Relaxed structures from a DFT study of an adlayer of NH on Ru(10-11)

They can include metastable forms and reference structures, such as a clean host or a free molecule. Learned potentials proposed many of the starting structures, and made any amorphous part.

A slab (HNRu56), relaxed in rev-vdW-DF2 with the first 28 atoms held:
58
Lattice="9.7555 0 0 -4.8777 9.4871 0 0 0 22.5" pbc="T T F"
Ru 3.493 0 6
Ru 8.371 1.355 6
Ru 3.493 2.711 6
Ru -1.385 4.066 6
Ru 3.493 5.421 6
Ru -1.385 6.777 6
Ru 3.493 8.132 6
Ru 0.866 0 6.343
Ru 5.743 1.355 6.343
Ru 0.866 2.711 6.343
Ru 5.744 4.066 6.343
Ru 0.866 5.421 6.343
Ru 5.744 6.777 6.343
Ru 0.866 8.132 6.343
Ru 7.241 0 8.058
Ru 2.363 1.355 8.058
Ru 7.241 2.711 8.058
Ru 2.363 4.066 8.058
Ru -2.515 5.421 8.058
Ru 2.363 6.777 8.058
Ru -2.515 8.132 8.058
Ru 4.614 0 8.401
Ru -0.264 1.355 8.401
Ru 4.614 2.711 8.401
Ru -0.264 4.066 8.401
Ru 4.614 5.421 8.401
Ru -0.264 6.777 8.401
Ru 4.614 8.132 8.401
Ru 1.226 0.01 10.141
Ru 6.107 1.36 10.146
Ru 6.106 4.073 10.146
Ru 1.222 5.427 10.143
Ru 1.235 2.717 10.159
Ru 6.093 6.782 10.154
Ru 1.218 8.141 10.154
Ru 8.352 2.715 10.446
Ru 8.353 0.007 10.492
Ru 3.476 1.352 10.478
Ru 3.476 4.081 10.478
Ru -1.405 5.423 10.494
Ru 3.469 6.786 10.488
Ru -1.409 8.134 10.49
Ru 5.013 0.014 12.146
Ru 5.002 2.713 12.125
Ru 5.008 5.419 12.148
Ru 0.127 6.789 12.145
Ru 5.007 8.135 12.144
Ru 0.125 1.386 12.193
Ru 0.123 4.051 12.194
Ru 2.326 0.016 12.424
Ru 2.393 2.719 12.435
Ru 2.324 5.421 12.425
Ru -2.547 6.783 12.424
Ru 2.334 8.131 12.428
Ru 7.235 1.324 12.478
Ru 7.233 4.107 12.474
N -1.157 2.712 13.318
H -1.053 2.712 14.343

A slab (HNRu56), relaxed in rev-vdW-DF2 with the first 28 atoms held:
58
Lattice="9.7555 0 0 -4.8777 9.4871 0 0 0 22.5" pbc="T T F"
Ru 3.493 0 6
Ru 8.371 1.355 6
Ru 3.493 2.711 6
Ru -1.385 4.066 6
Ru 3.493 5.421 6
Ru -1.385 6.777 6
Ru 3.493 8.132 6
Ru 0.866 0 6.343
Ru 5.743 1.355 6.343
Ru 0.866 2.711 6.343
Ru 5.744 4.066 6.343
Ru 0.866 5.421 6.343
Ru 5.744 6.777 6.343
Ru 0.866 8.132 6.343
Ru 7.241 0 8.058
Ru 2.363 1.355 8.058
Ru 7.241 2.711 8.058
Ru 2.363 4.066 8.058
Ru -2.515 5.421 8.058
Ru 2.363 6.777 8.058
Ru -2.515 8.132 8.058
Ru 4.614 0 8.401
Ru -0.264 1.355 8.401
Ru 4.614 2.711 8.401
Ru -0.264 4.066 8.401
Ru 4.614 5.421 8.401
Ru -0.264 6.777 8.401
Ru 4.614 8.132 8.401
Ru 6.098 1.362 10.149
Ru 1.235 2.734 10.162
Ru 6.099 4.071 10.15
Ru 1.228 5.426 10.15
Ru 6.107 6.786 10.152
Ru 1.221 8.146 10.15
Ru -3.642 9.478 10.159
Ru 8.372 0.012 10.488
Ru 3.467 1.359 10.475
Ru -1.387 2.71 10.487
Ru 3.49 4.092 10.456
Ru -1.407 5.428 10.489
Ru 3.468 6.782 10.488
Ru -1.386 8.116 10.457
Ru 4.989 0.002 12.138
Ru 4.992 2.724 12.137
Ru 0.106 4.112 12.145
Ru 5.014 5.42 12.139
Ru 0.139 6.793 12.143
Ru 4.987 8.098 12.143
Ru 0.134 1.363 12.179
Ru 7.207 1.363 12.414
Ru 7.221 4.06 12.425
Ru 2.343 5.41 12.423
Ru -2.532 6.796 12.429
Ru 2.346 8.153 12.425
Ru 2.346 2.728 12.507
Ru -2.535 9.48 12.504
N 1.464 1.364 13.689
H 1.296 1.367 14.701

A slab (HNRu56), relaxed in rev-vdW-DF2 with the first 28 atoms held:
58
Lattice="9.7555 0 0 -4.8777 9.4871 0 0 0 22.5" pbc="T T F"
Ru 3.493 0 6
Ru 8.371 1.355 6
Ru 3.493 2.711 6
Ru -1.385 4.066 6
Ru 3.493 5.421 6
Ru -1.385 6.777 6
Ru 3.493 8.132 6
Ru 0.866 0 6.343
Ru 5.743 1.355 6.343
Ru 0.866 2.711 6.343
Ru 5.744 4.066 6.343
Ru 0.866 5.421 6.343
Ru 5.744 6.777 6.343
Ru 0.866 8.132 6.343
Ru 7.241 0 8.058
Ru 2.363 1.355 8.058
Ru 7.241 2.711 8.058
Ru 2.363 4.066 8.058
Ru -2.515 5.421 8.058
Ru 2.363 6.777 8.058
Ru -2.515 8.132 8.058
Ru 4.614 0 8.401
Ru -0.264 1.355 8.401
Ru 4.614 2.711 8.401
Ru -0.264 4.066 8.401
Ru 4.614 5.421 8.401
Ru -0.264 6.777 8.401
Ru 4.614 8.132 8.401
Ru 6.106 1.36 10.148
Ru 1.237 2.718 10.14
Ru 6.105 4.074 10.148
Ru 1.222 0.009 10.154
Ru 1.221 5.43 10.153
Ru 6.091 6.782 10.15
Ru 1.215 8.141 10.151
Ru 8.354 0.006 10.486
Ru 3.469 1.355 10.476
Ru -1.387 2.715 10.492
Ru 3.466 4.077 10.478
Ru -1.403 5.426 10.482
Ru 3.478 6.783 10.496
Ru -1.401 8.135 10.495
Ru 5 0.005 12.149
Ru 5.003 2.712 12.136
Ru 0.121 1.371 12.2
Ru 0.119 4.07 12.196
Ru 5 5.424 12.151
Ru 0.129 6.782 12.15
Ru 5.009 8.142 12.152
Ru 7.197 1.357 12.427
Ru 7.198 4.072 12.421
Ru 2.366 5.489 12.427
Ru -2.542 6.768 12.426
Ru 2.336 8.149 12.427
Ru -2.51 9.437 12.425
Ru 2.407 2.718 12.463
N 0.754 2.722 13.576
H 0.648 2.719 14.597

A slab (H4N4Ru56), relaxed in rev-vdW-DF2 with the first 28 atoms held:
64
Lattice="9.7555 0 0 -4.8777 9.4871 0 0 0 22.5" pbc="T T F"
Ru 3.493 0 6
Ru 8.371 1.355 6
Ru 3.493 2.711 6
Ru -1.385 4.066 6
Ru 3.493 5.421 6
Ru -1.385 6.777 6
Ru 3.493 8.132 6
Ru 0.866 0 6.343
Ru 5.743 1.355 6.343
Ru 0.866 2.711 6.343
Ru 5.744 4.066 6.343
Ru 0.866 5.421 6.343
Ru 5.744 6.777 6.343
Ru 0.866 8.132 6.343
Ru 7.241 0 8.058
Ru 2.363 1.355 8.058
Ru 7.241 2.711 8.058
Ru 2.363 4.066 8.058
Ru -2.515 5.421 8.058
Ru 2.363 6.777 8.058
Ru -2.515 8.132 8.058
Ru 4.614 0 8.401
Ru -0.264 1.355 8.401
Ru 4.614 2.711 8.401
Ru -0.264 4.066 8.401
Ru 4.614 5.421 8.401
Ru -0.264 6.777 8.401
Ru 4.614 8.132 8.401
Ru 1.221 0.002 10.122
Ru 6.096 1.355 10.149
Ru 6.102 4.074 10.112
Ru 1.224 5.419 10.11
Ru 1.222 8.138 10.149
Ru 1.217 2.719 10.157
Ru 6.092 6.772 10.154
Ru 8.34 2.715 10.441
Ru 3.459 6.776 10.44
Ru -1.419 8.143 10.447
Ru 8.353 0.005 10.473
Ru 3.459 1.348 10.451
Ru 3.474 4.066 10.472
Ru -1.403 5.43 10.475
Ru 4.98 0.003 12.225
Ru 0.107 1.382 12.166
Ru 4.988 2.704 12.173
Ru 0.106 4.055 12.182
Ru 4.984 5.44 12.18
Ru 0.109 6.795 12.171
Ru 4.99 8.114 12.167
Ru 2.316 5.404 12.448
Ru 2.363 0.001 12.498
Ru 7.263 1.306 12.47
Ru 2.391 2.789 12.47
Ru 7.192 4.087 12.45
Ru -2.49 6.705 12.47
Ru 2.388 8.187 12.469
N 3.708 1.475 13.338
N -1.176 2.715 13.31
N 3.7 6.773 13.309
N -1.169 8.011 13.342
H -1.073 2.713 14.333
H 3.803 6.775 14.332
H 3.817 1.467 14.361
H -1.056 8.018 14.364

A slab (H4N4Ru56), relaxed in rev-vdW-DF2 with the first 28 atoms held:
64
Lattice="9.7555 0 0 -4.8777 9.4871 0 0 0 22.5" pbc="T T F"
Ru 3.493 0 6
Ru 8.371 1.355 6
Ru 3.493 2.711 6
Ru -1.385 4.066 6
Ru 3.493 5.421 6
Ru -1.385 6.777 6
Ru 3.493 8.132 6
Ru 0.866 0 6.343
Ru 5.743 1.355 6.343
Ru 0.866 2.711 6.343
Ru 5.744 4.066 6.343
Ru 0.866 5.421 6.343
Ru 5.744 6.777 6.343
Ru 0.866 8.132 6.343
Ru 7.241 0 8.058
Ru 2.363 1.355 8.058
Ru 7.241 2.711 8.058
Ru 2.363 4.066 8.058
Ru -2.515 5.421 8.058
Ru 2.363 6.777 8.058
Ru -2.515 8.132 8.058
Ru 4.614 0 8.401
Ru -0.264 1.355 8.401
Ru 4.614 2.711 8.401
Ru -0.264 4.066 8.401
Ru 4.614 5.421 8.401
Ru -0.264 6.777 8.401
Ru 4.614 8.132 8.401
Ru 6.103 4.065 10.127
Ru 1.217 5.423 10.136
Ru 1.212 8.137 10.127
Ru -3.648 9.483 10.118
Ru 6.099 1.357 10.153
Ru 1.218 2.719 10.154
Ru 6.106 6.794 10.165
Ru 3.458 1.355 10.443
Ru 8.351 2.703 10.431
Ru 3.482 6.768 10.45
Ru -1.398 8.159 10.445
Ru 8.345 0.009 10.48
Ru 3.493 4.082 10.489
Ru -1.417 5.416 10.466
Ru 0.097 6.785 12.111
Ru 4.994 0.016 12.177
Ru 0.109 1.385 12.176
Ru 4.961 2.656 12.164
Ru 0.107 4.051 12.171
Ru 5.01 5.445 12.236
Ru 4.961 8.152 12.185
Ru -2.551 9.443 12.448
Ru 7.271 1.328 12.473
Ru 2.384 2.767 12.467
Ru 7.224 4.087 12.491
Ru 2.339 5.39 12.456
Ru -2.509 6.788 12.506
Ru 2.332 8.181 12.453
N 3.682 1.343 13.313
N -1.14 2.684 13.343
N 3.642 6.804 13.318
N 6.398 5.438 13.726
H 3.781 1.342 14.338
H 3.738 6.811 14.343
H -1.009 2.653 14.362
H 6.247 5.479 14.74

A slab (H4N4Ru56), relaxed in rev-vdW-DF2 with the first 28 atoms held:
64
Lattice="9.7555 0 0 -4.8777 9.4871 0 0 0 22.5" pbc="T T F"
Ru 3.493 0 6
Ru 8.371 1.355 6
Ru 3.493 2.711 6
Ru -1.385 4.066 6
Ru 3.493 5.421 6
Ru -1.385 6.777 6
Ru 3.493 8.132 6
Ru 0.866 0 6.343
Ru 5.743 1.355 6.343
Ru 0.866 2.711 6.343
Ru 5.744 4.066 6.343
Ru 0.866 5.421 6.343
Ru 5.744 6.777 6.343
Ru 0.866 8.132 6.343
Ru 7.241 0 8.058
Ru 2.363 1.355 8.058
Ru 7.241 2.711 8.058
Ru 2.363 4.066 8.058
Ru -2.515 5.421 8.058
Ru 2.363 6.777 8.058
Ru -2.515 8.132 8.058
Ru 4.614 0 8.401
Ru -0.264 1.355 8.401
Ru 4.614 2.711 8.401
Ru -0.264 4.066 8.401
Ru 4.614 5.421 8.401
Ru -0.264 6.777 8.401
Ru 4.614 8.132 8.401
Ru 6.103 4.075 10.117
Ru 1.216 5.423 10.133
Ru 1.205 8.141 10.129
Ru -3.665 9.48 10.116
Ru 6.095 1.353 10.163
Ru 1.219 2.713 10.153
Ru 6.089 6.78 10.159
Ru 3.465 1.358 10.442
Ru 8.328 2.712 10.438
Ru 3.464 6.774 10.447
Ru 3.473 4.069 10.49
Ru -1.419 5.425 10.472
Ru -1.41 8.138 10.481
Ru 3.472 9.485 10.485
Ru 0.114 6.783 12.121
Ru 4.985 0.026 12.187
Ru 0.106 1.375 12.166
Ru 4.989 2.716 12.238
Ru 0.104 4.05 12.18
Ru 4.991 5.435 12.237
Ru 4.978 8.107 12.184
Ru -2.481 6.83 12.423
Ru 7.296 1.282 12.47
Ru 2.369 2.751 12.465
Ru 7.256 4.093 12.472
Ru 2.322 5.388 12.457
Ru 2.334 8.171 12.467
Ru -2.553 9.46 12.455
N 3.688 1.342 13.327
N -1.144 2.671 13.341
N 3.654 6.783 13.336
N 5.606 4.074 13.62
H 3.762 1.335 14.354
H -1.022 2.641 14.361
H 3.733 6.794 14.361
H 5.48 4.068 14.64

A slab (H4N4Ru56), relaxed in rev-vdW-DF2 with the first 28 atoms held:
64
Lattice="9.7555 0 0 -4.8777 9.4871 0 0 0 22.5" pbc="T T F"
Ru 3.493 0 6
Ru 8.371 1.355 6
Ru 3.493 2.711 6
Ru -1.385 4.066 6
Ru 3.493 5.421 6
Ru -1.385 6.777 6
Ru 3.493 8.132 6
Ru 0.866 0 6.343
Ru 5.743 1.355 6.343
Ru 0.866 2.711 6.343
Ru 5.744 4.066 6.343
Ru 0.866 5.421 6.343
Ru 5.744 6.777 6.343
Ru 0.866 8.132 6.343
Ru 7.241 0 8.058
Ru 2.363 1.355 8.058
Ru 7.241 2.711 8.058
Ru 2.363 4.066 8.058
Ru -2.515 5.421 8.058
Ru 2.363 6.777 8.058
Ru -2.515 8.132 8.058
Ru 4.614 0 8.401
Ru -0.264 1.355 8.401
Ru 4.614 2.711 8.401
Ru -0.264 4.066 8.401
Ru 4.614 5.421 8.401
Ru -0.264 6.777 8.401
Ru 4.614 8.132 8.401
Ru 1.222 2.72 10.124
Ru 6.102 4.067 10.117
Ru 1.221 5.42 10.148
Ru 1.217 8.135 10.116
Ru -3.662 9.485 10.138
Ru 6.089 1.354 10.156
Ru 6.087 6.784 10.151
Ru 3.45 1.357 10.445
Ru -1.407 5.417 10.443
Ru 8.351 0.005 10.488
Ru 8.348 2.713 10.482
Ru 3.467 4.074 10.475
Ru 3.46 6.78 10.453
Ru -1.402 8.132 10.483
Ru 4.989 0.015 12.182
Ru 0.114 1.382 12.166
Ru 4.982 2.692 12.183
Ru 0.119 4.066 12.236
Ru 4.987 5.449 12.174
Ru 0.099 6.747 12.178
Ru 4.994 8.12 12.189
Ru 7.223 1.357 12.417
Ru 7.188 4.05 12.445
Ru 2.384 2.743 12.484
Ru 2.404 5.425 12.47
Ru -2.487 6.819 12.473
Ru 2.32 8.16 12.456
Ru -2.505 9.416 12.456
N 3.711 1.312 13.341
N -1.182 5.424 13.333
N 3.726 6.796 13.322
N 0.709 2.666 13.605
H 3.833 6.782 14.345
H 3.834 1.286 14.361
H -1.101 5.434 14.358
H 0.566 2.63 14.621

A slab (H7N7Ru56), relaxed in rev-vdW-DF2 with the first 28 atoms held:
70
Lattice="9.7555 0 0 -4.8777 9.4871 0 0 0 22.5" pbc="T T F"
Ru 3.493 0 6
Ru 8.371 1.355 6
Ru 3.493 2.711 6
Ru -1.385 4.066 6
Ru 3.493 5.421 6
Ru -1.385 6.777 6
Ru 3.493 8.132 6
Ru 0.866 0 6.343
Ru 5.743 1.355 6.343
Ru 0.866 2.711 6.343
Ru 5.744 4.066 6.343
Ru 0.866 5.421 6.343
Ru 5.744 6.777 6.343
Ru 0.866 8.132 6.343
Ru 7.241 0 8.058
Ru 2.363 1.355 8.058
Ru 7.241 2.711 8.058
Ru 2.363 4.066 8.058
Ru -2.515 5.421 8.058
Ru 2.363 6.777 8.058
Ru -2.515 8.132 8.058
Ru 4.614 0 8.401
Ru -0.264 1.355 8.401
Ru 4.614 2.711 8.401
Ru -0.264 4.066 8.401
Ru 4.614 5.421 8.401
Ru -0.264 6.777 8.401
Ru 4.614 8.132 8.401
Ru 1.208 0.001 10.112
Ru 6.076 1.354 10.142
Ru 6.086 4.069 10.114
Ru 1.214 5.416 10.112
Ru 1.207 8.131 10.145
Ru 1.211 2.715 10.15
Ru 6.09 6.788 10.158
Ru 8.353 2.703 10.435
Ru 3.471 6.776 10.441
Ru -1.42 8.154 10.438
Ru 8.348 0.014 10.483
Ru 3.438 1.349 10.454
Ru 3.48 4.07 10.478
Ru -1.408 5.419 10.479
Ru 4.976 0 12.219
Ru 0.107 1.363 12.237
Ru 4.964 2.668 12.157
Ru 0.1 4.068 12.23
Ru 0.086 6.771 12.222
Ru 4.968 8.183 12.214
Ru 4.986 5.425 12.253
Ru 2.42 2.773 12.449
Ru 2.382 8.209 12.442
Ru 7.248 1.325 12.457
Ru 7.196 4.069 12.47
Ru 2.369 5.401 12.472
Ru -2.495 6.702 12.498
Ru -2.463 9.476 12.51
N 3.673 6.826 13.344
N 3.72 1.485 13.375
N -1.178 2.692 13.364
N -1.167 8.016 13.406
N 0.714 0.007 13.625
N 0.715 5.432 13.61
N 6.375 5.391 13.743
H 3.831 1.495 14.396
H -1.088 2.67 14.389
H 3.767 6.853 14.369
H -1.039 8.031 14.426
H 0.581 5.449 14.63
H -4.334 9.471 14.639
H 6.186 5.385 14.752

A slab (H7N7Ru56), relaxed in rev-vdW-DF2 with the first 28 atoms held:
70
Lattice="9.7555 0 0 -4.8777 9.4871 0 0 0 22.5" pbc="T T F"
Ru 3.493 0 6
Ru 8.371 1.355 6
Ru 3.493 2.711 6
Ru -1.385 4.066 6
Ru 3.493 5.421 6
Ru -1.385 6.777 6
Ru 3.493 8.132 6
Ru 0.866 0 6.343
Ru 5.743 1.355 6.343
Ru 0.866 2.711 6.343
Ru 5.744 4.066 6.343
Ru 0.866 5.421 6.343
Ru 5.744 6.777 6.343
Ru 0.866 8.132 6.343
Ru 7.241 0 8.058
Ru 2.363 1.355 8.058
Ru 7.241 2.711 8.058
Ru 2.363 4.066 8.058
Ru -2.515 5.421 8.058
Ru 2.363 6.777 8.058
Ru -2.515 8.132 8.058
Ru 4.614 0 8.401
Ru -0.264 1.355 8.401
Ru 4.614 2.711 8.401
Ru -0.264 4.066 8.401
Ru 4.614 5.421 8.401
Ru -0.264 6.777 8.401
Ru 4.614 8.132 8.401
Ru 1.21 0.012 10.124
Ru 1.204 2.702 10.125
Ru 6.089 4.074 10.117
Ru 6.089 6.766 10.137
Ru 1.234 8.136 10.117
Ru 6.097 1.346 10.156
Ru 1.209 5.434 10.152
Ru 3.493 1.365 10.414
Ru -1.388 5.412 10.408
Ru 3.474 6.797 10.431
Ru -1.407 2.738 10.481
Ru 3.476 4.04 10.481
Ru -1.421 8.134 10.482
Ru 3.477 9.464 10.458
Ru 0.047 1.355 12.115
Ru 4.99 2.693 12.236
Ru 0.124 4.083 12.242
Ru 4.913 5.44 12.152
Ru 0.066 6.801 12.222
Ru 4.999 8.124 12.247
Ru 0.082 9.478 12.207
Ru 2.325 0.004 12.488
Ru 7.276 1.412 12.479
Ru 2.341 2.706 12.491
Ru 7.207 4.086 12.482
Ru 2.395 5.349 12.492
Ru -2.521 6.786 12.502
Ru 2.376 8.159 12.478
N 3.705 1.338 13.386
N -1.148 5.428 13.381
N 3.712 6.752 13.364
N 0.709 8.14 13.603
N 6.39 2.726 13.719
N 1.506 4.037 13.74
N -3.35 8.14 13.737
H 3.864 1.339 14.402
H -0.996 5.429 14.399
H 3.863 6.748 14.381
H 0.578 8.142 14.623
H 6.232 2.696 14.732
H 1.319 4.03 14.75
H -3.547 8.149 14.744

A slab (H7N7Ru56), relaxed in rev-vdW-DF2 with the first 28 atoms held:
70
Lattice="9.7555 0 0 -4.8777 9.4871 0 0 0 22.5" pbc="T T F"
Ru 3.493 0 6
Ru 8.371 1.355 6
Ru 3.493 2.711 6
Ru -1.385 4.066 6
Ru 3.493 5.421 6
Ru -1.385 6.777 6
Ru 3.493 8.132 6
Ru 0.866 0 6.343
Ru 5.743 1.355 6.343
Ru 0.866 2.711 6.343
Ru 5.744 4.066 6.343
Ru 0.866 5.421 6.343
Ru 5.744 6.777 6.343
Ru 0.866 8.132 6.343
Ru 7.241 0 8.058
Ru 2.363 1.355 8.058
Ru 7.241 2.711 8.058
Ru 2.363 4.066 8.058
Ru -2.515 5.421 8.058
Ru 2.363 6.777 8.058
Ru -2.515 8.132 8.058
Ru 4.614 0 8.401
Ru -0.264 1.355 8.401
Ru 4.614 2.711 8.401
Ru -0.264 4.066 8.401
Ru 4.614 5.421 8.401
Ru -0.264 6.777 8.401
Ru 4.614 8.132 8.401
Ru 1.211 0.013 10.141
Ru 1.206 2.716 10.115
Ru 6.088 4.073 10.116
Ru 1.202 5.423 10.145
Ru 6.085 6.766 10.145
Ru 1.227 8.135 10.119
Ru 6.095 1.341 10.157
Ru 3.479 1.373 10.436
Ru -1.404 5.414 10.412
Ru 3.464 6.778 10.45
Ru 8.337 2.72 10.481
Ru 3.47 4.058 10.478
Ru -1.412 8.121 10.479
Ru 3.485 9.471 10.456
Ru 0.077 1.412 12.144
Ru 4.983 2.705 12.248
Ru 0.1 4.076 12.234
Ru 4.93 5.429 12.165
Ru 0.079 6.766 12.244
Ru 5.002 8.124 12.25
Ru 0.081 9.458 12.204
Ru 2.407 5.388 12.438
Ru 7.241 1.392 12.472
Ru 2.376 2.734 12.487
Ru 7.188 4.093 12.486
Ru -2.519 6.779 12.516
Ru 2.377 8.174 12.472
Ru -2.514 9.437 12.463
N 3.697 6.745 13.346
N 3.691 1.329 13.375
N -1.122 5.411 13.406
N 0.694 2.668 13.597
N 0.715 8.132 13.606
N 6.399 2.711 13.722
N -3.357 8.143 13.74
H 3.823 1.325 14.396
H -0.992 5.407 14.426
H 3.811 6.709 14.368
H 0.554 2.629 14.613
H 0.586 8.15 14.626
H 6.228 2.674 14.733
H -3.542 8.16 14.75

A slab (H7N7Ru56), relaxed in rev-vdW-DF2 with the first 28 atoms held:
70
Lattice="9.7555 0 0 -4.8777 9.4871 0 0 0 22.5" pbc="T T F"
Ru 3.493 0 6
Ru 8.371 1.355 6
Ru 3.493 2.711 6
Ru -1.385 4.066 6
Ru 3.493 5.421 6
Ru -1.385 6.777 6
Ru 3.493 8.132 6
Ru 0.866 0 6.343
Ru 5.743 1.355 6.343
Ru 0.866 2.711 6.343
Ru 5.744 4.066 6.343
Ru 0.866 5.421 6.343
Ru 5.744 6.777 6.343
Ru 0.866 8.132 6.343
Ru 7.241 0 8.058
Ru 2.363 1.355 8.058
Ru 7.241 2.711 8.058
Ru 2.363 4.066 8.058
Ru -2.515 5.421 8.058
Ru 2.363 6.777 8.058
Ru -2.515 8.132 8.058
Ru 4.614 0 8.401
Ru -0.264 1.355 8.401
Ru 4.614 2.711 8.401
Ru -0.264 4.066 8.401
Ru 4.614 5.421 8.401
Ru -0.264 6.777 8.401
Ru 4.614 8.132 8.401
Ru 6.087 1.353 10.143
Ru 1.2 2.713 10.149
Ru 6.066 4.067 10.106
Ru 1.198 5.421 10.149
Ru 6.088 6.777 10.145
Ru 1.211 8.14 10.112
Ru -3.667 9.481 10.111
Ru 3.458 1.357 10.44
Ru 3.462 6.775 10.442
Ru 8.341 0.011 10.479
Ru 8.328 2.719 10.461
Ru 3.473 4.07 10.489
Ru -1.431 5.417 10.457
Ru -1.414 8.129 10.481
Ru 0.105 1.341 12.238
Ru 4.982 2.723 12.236
Ru 0.079 4.069 12.225
Ru 4.98 5.414 12.237
Ru 0.107 6.795 12.239
Ru 4.979 8.137 12.247
Ru 0.096 9.486 12.25
Ru 7.276 1.314 12.439
Ru 2.386 2.781 12.447
Ru 2.388 5.352 12.447
Ru -2.477 6.82 12.441
Ru 7.279 4.068 12.509
Ru 2.362 8.157 12.463
Ru -2.516 9.468 12.462
N 3.683 1.387 13.363
N -1.172 2.587 13.386
N -1.167 5.545 13.386
N 3.678 6.746 13.364
N 0.724 0.002 13.625
N 5.583 4.067 13.628
N 0.726 8.133 13.627
H 3.753 1.414 14.39
H -1.088 2.574 14.411
H -1.083 5.56 14.41
H 3.746 6.72 14.391
H 0.583 0.007 14.644
H 5.416 4.064 14.643
H 0.587 8.123 14.645

A slab (H9N9Ru56), relaxed in rev-vdW-DF2 with the first 28 atoms held:
74
Lattice="9.7555 0 0 -4.8777 9.4871 0 0 0 22.5" pbc="T T F"
Ru 3.493 0 6
Ru 8.371 1.355 6
Ru 3.493 2.711 6
Ru -1.385 4.066 6
Ru 3.493 5.421 6
Ru -1.385 6.777 6
Ru 3.493 8.132 6
Ru 0.866 0 6.343
Ru 5.743 1.355 6.343
Ru 0.866 2.711 6.343
Ru 5.744 4.066 6.343
Ru 0.866 5.421 6.343
Ru 5.744 6.777 6.343
Ru 0.866 8.132 6.343
Ru 7.241 0 8.058
Ru 2.363 1.355 8.058
Ru 7.241 2.711 8.058
Ru 2.363 4.066 8.058
Ru -2.515 5.421 8.058
Ru 2.363 6.777 8.058
Ru -2.515 8.132 8.058
Ru 4.614 0 8.401
Ru -0.264 1.355 8.401
Ru 4.614 2.711 8.401
Ru -0.264 4.066 8.401
Ru 4.614 5.421 8.401
Ru -0.264 6.777 8.401
Ru 4.614 8.132 8.401
Ru 6.101 1.368 10.104
Ru 1.227 2.712 10.146
Ru 6.103 4.066 10.121
Ru 6.093 6.769 10.12
Ru 1.207 8.144 10.136
Ru -3.668 9.478 10.126
Ru 1.222 5.422 10.165
Ru 8.353 0.012 10.415
Ru 3.471 4.064 10.446
Ru -1.407 8.116 10.422
Ru 3.477 1.356 10.454
Ru 8.358 2.705 10.488
Ru -1.409 5.434 10.46
Ru 3.475 6.783 10.451
Ru 4.947 0.025 12.172
Ru 0.084 1.321 12.25
Ru 4.955 8.11 12.158
Ru 4.989 2.675 12.255
Ru 0.067 4.068 12.264
Ru 4.982 5.45 12.252
Ru 0.102 6.812 12.303
Ru 2.387 0.059 12.448
Ru 2.396 8.089 12.447
Ru 7.268 1.346 12.462
Ru 2.283 2.697 12.541
Ru 7.263 4.022 12.468
Ru -2.446 6.818 12.507
Ru 2.323 5.435 12.585
N -1.22 5.341 13.412
N -1.17 8.275 13.393
N 3.698 9.453 13.362
N 5.603 1.272 13.589
N 5.562 4.066 13.573
N 5.587 6.867 13.584
N 1.494 1.278 13.725
N 1.499 4.06 13.735
N 1.552 6.874 13.756
H -1.102 5.35 14.434
H -1.034 8.283 14.414
H 3.828 9.433 14.382
H 5.447 1.269 14.605
H 5.415 4.068 14.589
H 5.409 6.875 14.597
H 1.319 1.322 14.736
H 1.316 4.042 14.745
H 1.37 6.855 14.768

A slab (H9N9Ru56), relaxed in rev-vdW-DF2 with the first 28 atoms held:
74
Lattice="9.7555 0 0 -4.8777 9.4871 0 0 0 22.5" pbc="T T F"
Ru 3.493 0 6
Ru 8.371 1.355 6
Ru 3.493 2.711 6
Ru -1.385 4.066 6
Ru 3.493 5.421 6
Ru -1.385 6.777 6
Ru 3.493 8.132 6
Ru 0.866 0 6.343
Ru 5.743 1.355 6.343
Ru 0.866 2.711 6.343
Ru 5.744 4.066 6.343
Ru 0.866 5.421 6.343
Ru 5.744 6.777 6.343
Ru 0.866 8.132 6.343
Ru 7.241 0 8.058
Ru 2.363 1.355 8.058
Ru 7.241 2.711 8.058
Ru 2.363 4.066 8.058
Ru -2.515 5.421 8.058
Ru 2.363 6.777 8.058
Ru -2.515 8.132 8.058
Ru 4.614 0 8.401
Ru -0.264 1.355 8.401
Ru 4.614 2.711 8.401
Ru -0.264 4.066 8.401
Ru 4.614 5.421 8.401
Ru -0.264 6.777 8.401
Ru 4.614 8.132 8.401
Ru 1.207 0.007 10.135
Ru 6.077 1.357 10.149
Ru 1.207 2.706 10.132
Ru 6.092 4.069 10.108
Ru 1.215 5.436 10.14
Ru 6.094 6.763 10.135
Ru 1.211 8.136 10.108
Ru 3.477 1.354 10.409
Ru -1.397 5.401 10.437
Ru 3.481 6.802 10.438
Ru 8.338 2.716 10.462
Ru 3.472 4.054 10.472
Ru -1.408 8.145 10.472
Ru 3.459 9.484 10.46
Ru 4.977 0.006 12.231
Ru 0.052 1.356 12.199
Ru 4.974 2.711 12.23
Ru 4.958 5.386 12.195
Ru 0.084 6.815 12.198
Ru 0.128 4.063 12.3
Ru 5.004 8.143 12.303
Ru 2.365 0.011 12.492
Ru 7.313 1.356 12.475
Ru 2.36 2.699 12.488
Ru 7.293 4.098 12.51
Ru 2.381 5.35 12.475
Ru -2.495 6.853 12.469
Ru 2.414 8.102 12.511
N 8.57 0 13.406
N 3.749 1.357 13.396
N -1.188 2.711 13.403
N -1.191 5.567 13.397
N 3.688 6.632 13.399
N 5.586 4.07 13.603
N 0.706 8.133 13.604
N 1.571 4.047 13.755
N -3.307 8.153 13.756
H 8.702 0.039 14.425
H 3.876 1.358 14.416
H -1.053 2.671 14.421
H -1.058 5.558 14.417
H 3.821 6.641 14.419
H 5.431 4.09 14.62
H 0.549 8.108 14.621
H 1.397 4.059 14.768
H -3.476 8.139 14.77
